Relaxed structures from a DFT study of P on Ge's site at the perfect screw dislocation in Ge (Fd-3m)

They can include metastable forms and reference structures, such as a clean host or a free molecule. Learned potentials proposed many of the starting structures, and made any amorphous part.

The defect in the dipole's cell (Ge575P, net moment 1 μB), relaxed in r2SCAN:
576
Lattice="21.2816 -19.7002 2.0054 20.7081 19.7002 -2.014 0 0 16.0607" pbc="T T T"
Ge 30.174 10.251 -1.004
Ge 27.839 9.481 -0.774
Ge 13.867 6.904 -0.659
Ge 13.872 9.363 -0.721
Ge 25.525 6.2 -0.566
Ge 16.188 10.208 -0.582
Ge 23.176 10.286 -0.569
Ge 25.488 13.59 -0.606
Ge 18.552 6.141 -0.49
Ge 20.866 6.986 -0.481
Ge 20.857 9.445 -0.522
Ge 16.187 12.668 -0.546
Ge 23.168 12.748 -0.514
Ge 18.502 13.509 -0.469
Ge 18.585 3.684 -0.345
Ge 18.478 15.967 -0.331
Ge 20.783 16.822 -0.31
Ge 20.717 19.277 -0.054
Ge 16.451 0.381 -0.033
Ge 40.81 0.403 0.005
Ge 14.193 -0.475 0.054
Ge 5.839 0.471 0.086
Ge 30.056 0.563 0.289
Ge 25.749 -3.671 0.395
Ge 14.117 -2.938 0.377
Ge 5.715 2.92 0.373
Ge 36.075 3.626 0.397
Ge 33.76 2.758 0.524
Ge 28.05 -2.803 0.606
Ge 8.048 3.67 0.627
Ge 11.827 -6.296 0.749
Ge 11.837 -3.876 0.67
Ge 8.047 6.15 0.733
Ge 30.458 -6.968 0.883
Ge 31.346 6.958 0.879
Ge 30.462 -9.436 0.957
Ge 10.36 9.419 1.014
Ge 31.354 9.423 0.952
Ge 9.474 -6.987 1.086
Ge 10.361 6.952 1.093
Ge 32.774 -6.167 1.236
Ge 28.985 6.265 1.212
Ge 12.696 10.193 1.24
Ge 32.777 -3.688 1.349
Ge 28.992 3.835 1.292
Ge 26.678 10.289 1.286
Ge 26.676 12.758 1.348
Ge 7.066 -2.775 1.441
Ge 12.753 2.798 1.405
Ge 15.05 6.108 1.399
Ge 24.355 7.013 1.45
Ge 17.362 9.403 1.443
Ge 24.351 9.473 1.421
Ge 15.013 13.485 1.45
Ge 22.04 6.172 1.534
Ge 17.37 6.944 1.491
Ge 19.678 10.245 1.485
Ge 19.669 12.703 1.532
Ge 21.983 13.546 1.519
Ge 4.751 -3.642 1.565
Ge 35.108 -2.938 1.597
Ge 26.69 2.912 1.568
Ge 15.071 3.646 1.551
Ge 10.758 -0.566 1.676
Ge 19.758 2.859 1.698
Ge 22.062 3.712 1.672
Ge 21.951 16.003 1.666
Ge 34.973 -0.491 1.88
P 26.645 0.496 1.89
Ge 17.544 -0.454 2.035
Ge 24.434 -0.377 1.976
Ge 2.291 0.438 1.989
Ge 12.975 0.372 1.969
Ge 19.845 0.407 1.979
Ge 37.295 0.374 1.988
Ge 6.975 -0.34 2.116
Ge 20.039 -16.842 2.275
Ge 22.345 -15.986 2.296
Ge 22.247 -3.678 2.298
Ge 17.595 -2.911 2.277
Ge 24.571 -2.843 2.343
Ge 22.32 -13.528 2.434
Ge 19.963 -6.992 2.439
Ge 22.281 -6.143 2.449
Ge 15.287 -3.757 2.386
Ge 37.255 2.823 2.354
Ge 4.544 3.739 2.387
Ge 17.659 -12.763 2.477
Ge 24.634 -12.688 2.511
Ge 17.651 -10.3 2.529
Ge 24.632 -10.227 2.545
Ge 19.97 -9.455 2.484
Ge 15.3 -6.214 2.526
Ge 15.337 -13.606 2.569
Ge 26.956 -6.927 2.623
Ge 10.627 -2.892 2.616
Ge 12.982 -9.502 2.737
Ge 26.949 -9.385 2.687
Ge 12.987 -7.05 2.743
Ge 29.315 -3.667 2.718
Ge 32.551 3.643 2.658
Ge 29.292 -6.135 2.835
Ge 9.201 3.008 2.761
Ge 32.547 6.111 2.807
Ge 30.099 0.603 2.905
Ge 9.105 0.598 3.049
Ge 30.176 10.263 3.017
Ge 33.981 -7.053 3.24
Ge 8.3 -6.13 3.165
Ge 30.201 3.006 3.222
Ge 11.548 6.114 3.172
Ge 8.316 -3.655 3.285
Ge 11.552 3.644 3.316
Ge 27.847 7.015 3.286
Ge 13.864 9.399 3.302
Ge 27.845 9.477 3.271
Ge 31.621 -2.908 3.384
Ge 25.531 6.187 3.441
Ge 13.872 6.933 3.365
Ge 16.189 10.216 3.435
Ge 23.172 10.277 3.444
Ge 25.484 13.577 3.397
Ge 18.545 6.133 3.523
Ge 20.861 6.978 3.531
Ge 20.854 9.437 3.489
Ge 16.181 12.674 3.469
Ge 23.166 12.737 3.497
Ge 18.496 13.517 3.548
Ge 36.284 -3.757 3.599
Ge 3.546 -2.838 3.634
Ge 16.263 2.819 3.617
Ge 25.533 3.722 3.59
Ge 38.591 -2.912 3.7
Ge 23.225 2.897 3.704
Ge 18.575 3.673 3.667
Ge 18.472 15.977 3.689
Ge 20.777 16.826 3.71
Ge 27.955 -0.334 3.804
Ge 38.532 -0.454 3.938
Ge 3.38 -0.394 3.986
Ge 21.026 -0.424 4.001
Ge 16.313 0.372 3.988
Ge 23.317 0.449 3.983
Ge 33.945 0.368 4.014
Ge 40.834 0.401 3.991
Ge 20.693 19.28 3.989
Ge 13.993 -0.489 4.103
Ge 5.638 0.458 4.068
Ge 23.521 -16.809 4.276
Ge 18.861 -16.029 4.318
Ge 18.766 -3.73 4.3
Ge 21.073 -2.876 4.276
Ge 31.727 -0.582 4.311
Ge 18.792 -6.188 4.44
Ge 25.751 -3.649 4.421
Ge 14.114 -2.938 4.391
Ge 5.712 2.921 4.39
Ge 36.066 3.644 4.426
Ge 18.833 -13.569 4.462
Ge 25.807 -13.504 4.521
Ge 21.149 -12.722 4.452
Ge 21.14 -10.261 4.494
Ge 23.459 -9.419 4.537
Ge 16.477 -7.028 4.519
Ge 23.454 -6.956 4.484
Ge 14.167 -12.786 4.626
Ge 16.481 -9.488 4.553
Ge 25.774 -6.116 4.583
Ge 11.78 -3.688 4.646
Ge 28.057 -2.777 4.558
Ge 33.747 2.797 4.573
Ge 28.128 -12.689 4.696
Ge 14.166 -10.331 4.694
Ge 28.13 -10.231 4.711
Ge 7.991 3.859 4.684
Ge 11.782 -6.168 4.75
Ge 8.001 6.279 4.764
Ge 30.468 -6.995 4.907
Ge 31.36 6.953 4.885
Ge 30.459 -9.452 4.973
Ge 10.366 9.425 5.034
Ge 31.357 9.419 4.962
Ge 9.467 -6.97 5.111
Ge 10.356 6.966 5.104
Ge 32.823 -6.301 5.236
Ge 29.045 6.151 5.244
Ge 32.842 -3.881 5.324
Ge 12.694 10.21 5.287
Ge 26.66 10.312 5.298
Ge 7.075 -2.817 5.422
Ge 29.043 3.672 5.352
Ge 15.049 6.092 5.412
Ge 24.347 9.463 5.432
Ge 26.659 12.768 5.367
Ge 12.763 2.761 5.453
Ge 22.034 6.173 5.547
Ge 17.369 6.938 5.507
Ge 24.353 6.999 5.46
Ge 17.362 9.401 5.457
Ge 19.681 10.243 5.498
Ge 19.673 12.704 5.542
Ge 15.016 13.485 5.475
Ge 21.99 13.55 5.53
Ge 4.757 -3.663 5.566
Ge 35.116 -2.941 5.611
Ge 26.712 2.923 5.601
Ge 15.08 3.624 5.57
Ge 9.074 0.551 5.691
Ge 19.751 2.859 5.709
Ge 22.054 3.716 5.689
Ge 21.962 16.01 5.677
Ge 35.177 -0.478 5.923
Ge 26.819 0.479 5.865
Ge 17.549 -0.455 5.995
Ge 6.858 -0.388 5.981
Ge 24.512 -0.396 6.003
Ge 19.837 0.404 5.957
Ge 37.437 0.376 6.007
Ge 12.858 0.328 6.133
Ge 2.287 0.435 6.057
Ge 20.046 -16.845 6.284
Ge 22.352 -15.995 6.307
Ge 22.247 -3.691 6.32
Ge 17.59 -2.91 6.282
Ge 22.327 -13.536 6.447
Ge 15.285 -3.759 6.403
Ge 24.559 -2.843 6.367
Ge 37.277 2.82 6.359
Ge 4.54 3.739 6.399
Ge 17.658 -12.756 6.496
Ge 24.641 -12.693 6.526
Ge 17.651 -10.296 6.547
Ge 19.969 -9.455 6.502
Ge 19.96 -6.995 6.458
Ge 15.303 -6.217 6.532
Ge 22.276 -6.151 6.467
Ge 15.339 -13.596 6.597
Ge 24.633 -10.235 6.559
Ge 26.955 -6.955 6.632
Ge 9.202 2.876 6.628
Ge 12.98 -9.496 6.721
Ge 26.958 -9.42 6.695
Ge 12.98 -7.035 6.706
Ge 29.289 -3.678 6.685
Ge 32.51 3.639 6.708
Ge 29.28 -6.144 6.841
Ge 10.628 -3.02 6.779
Ge 32.526 6.114 6.832
Ge 31.72 -0.623 6.959
Ge 30.174 10.253 7.027
Ge 10.729 -0.611 7.065
Ge 8.279 -6.128 7.189
Ge 31.631 -3.034 7.249
Ge 11.528 6.109 7.181
Ge 27.837 7.03 7.249
Ge 33.978 -7.033 7.309
Ge 8.277 -3.658 7.332
Ge 11.511 3.636 7.302
Ge 13.873 9.362 7.311
Ge 27.84 9.481 7.256
Ge 30.201 2.876 7.38
Ge 13.867 6.904 7.373
Ge 25.489 13.589 7.424
Ge 18.554 6.14 7.539
Ge 25.524 6.196 7.462
Ge 20.868 6.985 7.549
Ge 20.858 9.444 7.507
Ge 16.189 10.207 7.45
Ge 23.177 10.282 7.457
Ge 16.187 12.668 7.485
Ge 23.169 12.745 7.513
Ge 36.284 -3.758 7.613
Ge 3.567 -2.842 7.639
Ge 16.281 2.827 7.643
Ge 25.532 3.74 7.602
Ge 18.502 13.509 7.561
Ge 38.586 -2.909 7.727
Ge 23.227 2.894 7.71
Ge 18.585 3.682 7.685
Ge 18.479 15.968 7.701
Ge 20.784 16.822 7.721
Ge 33.85 0.322 7.88
Ge 38.527 -0.456 8.005
Ge 3.519 -0.393 8.008
Ge 20.982 -0.423 8.005
Ge 27.857 -0.398 8.001
Ge 16.456 0.381 7.992
Ge 23.28 0.437 7.952
Ge 40.81 0.404 8.034
Ge 20.716 19.278 7.977
Ge 14.196 -0.473 8.081
Ge 5.838 0.471 8.116
Ge 23.515 -16.807 8.302
Ge 18.873 -16.022 8.328
Ge 18.756 -3.726 8.313
Ge 21.062 -2.876 8.287
Ge 30.065 0.55 8.317
Ge 25.757 -3.665 8.434
Ge 14.117 -2.937 8.406
Ge 5.714 2.92 8.403
Ge 36.074 3.625 8.428
Ge 18.84 -13.565 8.474
Ge 25.81 -13.503 8.546
Ge 21.154 -12.722 8.462
Ge 21.143 -10.263 8.507
Ge 23.46 -9.422 8.55
Ge 16.466 -7.03 8.537
Ge 23.452 -6.963 8.499
Ge 18.782 -6.186 8.454
Ge 14.15 -12.774 8.646
Ge 16.474 -9.489 8.57
Ge 25.772 -6.127 8.593
Ge 28.076 -2.822 8.586
Ge 33.76 2.757 8.554
Ge 14.147 -10.306 8.708
Ge 11.838 -3.875 8.7
Ge 8.047 3.671 8.658
Ge 28.123 -12.666 8.763
Ge 28.127 -10.212 8.757
Ge 11.828 -6.294 8.779
Ge 8.047 6.15 8.764
Ge 30.466 -6.978 8.916
Ge 31.353 6.972 8.91
Ge 30.465 -9.443 8.991
Ge 10.36 9.422 9.05
Ge 31.36 9.433 8.983
Ge 9.474 -6.986 9.116
Ge 10.36 6.954 9.127
Ge 28.999 6.28 9.243
Ge 32.779 -6.171 9.268
Ge 28.986 3.86 9.322
Ge 12.697 10.193 9.272
Ge 26.678 10.291 9.315
Ge 32.787 -3.691 9.378
Ge 12.755 2.797 9.436
Ge 15.052 6.107 9.429
Ge 24.35 9.475 9.449
Ge 26.676 12.759 9.378
Ge 7.066 -2.775 9.47
Ge 17.371 6.944 9.521
Ge 24.355 7.017 9.478
Ge 17.363 9.403 9.473
Ge 19.68 10.246 9.515
Ge 15.013 13.484 9.482
Ge 21.984 13.544 9.548
Ge 4.751 -3.642 9.594
Ge 35.116 -2.94 9.629
Ge 26.708 2.922 9.606
Ge 15.072 3.645 9.582
Ge 22.041 6.171 9.564
Ge 19.669 12.704 9.562
Ge 10.762 -0.566 9.707
Ge 19.758 2.859 9.728
Ge 22.063 3.711 9.702
Ge 21.952 16.002 9.696
Ge 34.986 -0.492 9.91
Ge 26.633 0.459 9.923
Ge 24.378 -0.4 10.015
Ge 2.29 0.438 10.02
Ge 12.98 0.372 10
Ge 19.841 0.405 10.007
Ge 37.302 0.375 10.019
Ge 17.542 -0.453 10.065
Ge 6.976 -0.34 10.146
Ge 20.04 -16.841 10.305
Ge 22.346 -15.985 10.327
Ge 22.236 -3.701 10.329
Ge 17.594 -2.91 10.306
Ge 15.287 -3.755 10.416
Ge 24.541 -2.847 10.369
Ge 37.257 2.824 10.384
Ge 4.544 3.741 10.417
Ge 22.321 -13.527 10.464
Ge 17.657 -12.765 10.507
Ge 24.635 -12.686 10.542
Ge 19.966 -9.462 10.514
Ge 19.955 -7.002 10.469
Ge 22.269 -6.158 10.479
Ge 15.337 -13.607 10.6
Ge 17.648 -10.304 10.56
Ge 24.634 -10.225 10.575
Ge 15.302 -6.212 10.555
Ge 10.628 -2.891 10.647
Ge 26.95 -9.38 10.716
Ge 26.957 -6.922 10.651
Ge 29.312 -3.651 10.731
Ge 32.548 3.641 10.689
Ge 12.986 -9.496 10.767
Ge 12.989 -7.046 10.773
Ge 9.202 3.009 10.79
Ge 32.547 6.11 10.835
Ge 29.294 -6.124 10.855
Ge 30.091 0.595 10.961
Ge 30.177 10.267 11.048
Ge 9.106 0.598 11.078
Ge 8.301 -6.129 11.195
Ge 30.197 3.004 11.241
Ge 11.55 6.113 11.202
Ge 33.982 -7.053 11.273
Ge 8.317 -3.654 11.315
Ge 11.553 3.643 11.347
Ge 27.845 7.023 11.313
Ge 13.865 9.399 11.332
Ge 27.846 9.482 11.302
Ge 31.622 -2.897 11.402
Ge 13.873 6.933 11.395
Ge 25.485 13.577 11.427
Ge 25.522 6.208 11.481
Ge 20.854 9.439 11.52
Ge 16.19 10.215 11.465
Ge 23.172 10.279 11.475
Ge 16.181 12.674 11.5
Ge 23.166 12.738 11.528
Ge 36.285 -3.758 11.633
Ge 16.264 2.818 11.648
Ge 25.533 3.753 11.6
Ge 18.546 6.132 11.553
Ge 20.861 6.98 11.559
Ge 18.496 13.517 11.578
Ge 38.591 -2.911 11.733
Ge 3.547 -2.838 11.664
Ge 23.233 2.896 11.73
Ge 18.574 3.673 11.697
Ge 18.472 15.977 11.721
Ge 20.778 16.826 11.741
Ge 27.961 -0.346 11.891
Ge 38.533 -0.454 11.971
Ge 3.38 -0.394 12.016
Ge 21.003 -0.422 12.045
Ge 16.317 0.372 12.022
Ge 23.282 0.442 12.004
Ge 33.963 0.369 12.044
Ge 40.835 0.402 12.023
Ge 20.694 19.279 12.021
Ge 13.997 -0.49 12.136
Ge 5.639 0.459 12.097
Ge 23.522 -16.808 12.306
Ge 18.863 -16.028 12.349
Ge 18.762 -3.732 12.331
Ge 21.067 -2.877 12.304
Ge 31.747 -0.57 12.33
Ge 25.743 -3.642 12.442
Ge 14.115 -2.938 12.422
Ge 5.713 2.922 12.42
Ge 18.833 -13.568 12.493
Ge 21.15 -12.722 12.483
Ge 21.141 -10.261 12.524
Ge 23.452 -6.956 12.513
Ge 18.789 -6.19 12.47
Ge 36.068 3.645 12.457
Ge 25.808 -13.502 12.552
Ge 16.48 -9.489 12.584
Ge 23.46 -9.418 12.567
Ge 16.475 -7.03 12.55
Ge 25.772 -6.109 12.61
Ge 28.056 -2.772 12.579
Ge 33.751 2.797 12.6
Ge 14.167 -12.787 12.656
Ge 28.129 -12.686 12.726
Ge 14.165 -10.331 12.724
Ge 28.13 -10.228 12.74
Ge 11.781 -3.687 12.677
Ge 7.992 3.86 12.713
Ge 11.783 -6.166 12.781
Ge 8.002 6.28 12.794
Ge 30.46 -6.972 12.94
Ge 31.359 6.953 12.913
Ge 30.456 -9.437 13.004
Ge 31.357 9.419 12.992
Ge 9.468 -6.967 13.142
Ge 10.357 6.97 13.132
Ge 10.364 9.431 13.061
Ge 32.82 -6.295 13.266
Ge 29.043 6.154 13.269
Ge 12.693 10.213 13.316
Ge 26.66 10.315 13.329
Ge 32.828 -3.875 13.352
Ge 29.041 3.676 13.37
Ge 15.05 6.091 13.442
Ge 26.659 12.771 13.398
Ge 7.076 -2.816 13.452
Ge 12.765 2.757 13.481
Ge 17.369 6.939 13.537
Ge 24.347 7.012 13.496
Ge 17.363 9.401 13.487
Ge 24.345 9.472 13.468
Ge 19.682 10.244 13.529
Ge 15.014 13.485 13.505
Ge 4.758 -3.662 13.596
Ge 35.108 -2.941 13.641
Ge 26.705 2.936 13.608
Ge 15.08 3.623 13.6
Ge 22.032 6.177 13.577
Ge 19.674 12.704 13.573
Ge 21.991 13.55 13.561
Ge 9.075 0.551 13.72
Ge 19.751 2.86 13.739
Ge 22.052 3.72 13.707
Ge 21.963 16.01 13.707
Ge 26.804 0.496 13.913
Ge 17.547 -0.456 14.036
Ge 35.177 -0.479 13.961
Ge 6.859 -0.388 14.011
Ge 24.505 -0.394 14.013
Ge 19.833 0.407 14.003
Ge 37.437 0.375 14.042
Ge 2.287 0.435 14.088
Ge 12.859 0.326 14.164
Ge 20.047 -16.844 14.315
Ge 22.353 -15.994 14.338
Ge 22.243 -3.69 14.347
Ge 17.589 -2.91 14.314
Ge 15.284 -3.761 14.435
Ge 24.554 -2.841 14.392
Ge 37.277 2.82 14.39
Ge 4.541 3.739 14.43
Ge 22.327 -13.534 14.478
Ge 17.658 -12.755 14.527
Ge 19.969 -9.454 14.533
Ge 19.96 -6.995 14.488
Ge 22.276 -6.15 14.496
Ge 15.34 -13.595 14.628
Ge 24.642 -12.691 14.557
Ge 17.651 -10.296 14.577
Ge 24.633 -10.231 14.59
Ge 15.302 -6.218 14.563
Ge 26.959 -9.416 14.724
Ge 12.98 -7.036 14.737
Ge 26.951 -6.95 14.658
Ge 29.259 -3.631 14.734
Ge 9.203 2.876 14.658
Ge 32.514 3.638 14.735
Ge 12.98 -9.496 14.751
Ge 10.628 -3.021 14.81
Ge 29.266 -6.112 14.873
Ge 32.524 6.112 14.86
Ge 31.704 -0.621 14.974
Ge 10.729 -0.612 15.094
Ge 8.279 -6.126 15.221
Ge 11.529 6.109 15.208
Ge 33.974 -7.03 15.339
Ge 31.619 -3.028 15.278
Ge 11.513 3.635 15.328
Ge 27.836 7.03 15.276
Ge 8.277 -3.657 15.364
Ge 30.2 2.879 15.396
Ge 36.277 -3.758 15.643
Ge 25.523 3.738 15.608
Ge 3.568 -2.841 15.669
Ge 16.281 2.827 15.674
Ge 23.219 2.904 15.733
Ge 38.582 -2.91 15.757
Ge 33.835 0.324 15.91
Ge 38.526 -0.457 16.039
Ge 3.52 -0.393 16.039
Ge 20.999 -0.42 16.048
Ge 23.305 0.451 15.97
Ge 27.82 -0.371 16.076
Ge 23.515 -16.807 16.332
Ge 18.757 -3.725 16.344
Ge 21.065 -2.873 16.316
Ge 18.873 -16.022 16.359
Ge 18.84 -13.565 16.505
Ge 21.154 -12.721 16.493
Ge 21.143 -10.262 16.537
Ge 23.451 -6.961 16.529
Ge 18.784 -6.185 16.485
Ge 25.81 -13.502 16.576
Ge 16.474 -9.489 16.601
Ge 23.459 -9.421 16.581
Ge 16.468 -7.029 16.568
Ge 25.771 -6.132 16.624
Ge 14.149 -12.775 16.676
Ge 14.146 -10.307 16.738
Ge 28.123 -12.665 16.793
Ge 28.127 -10.211 16.786
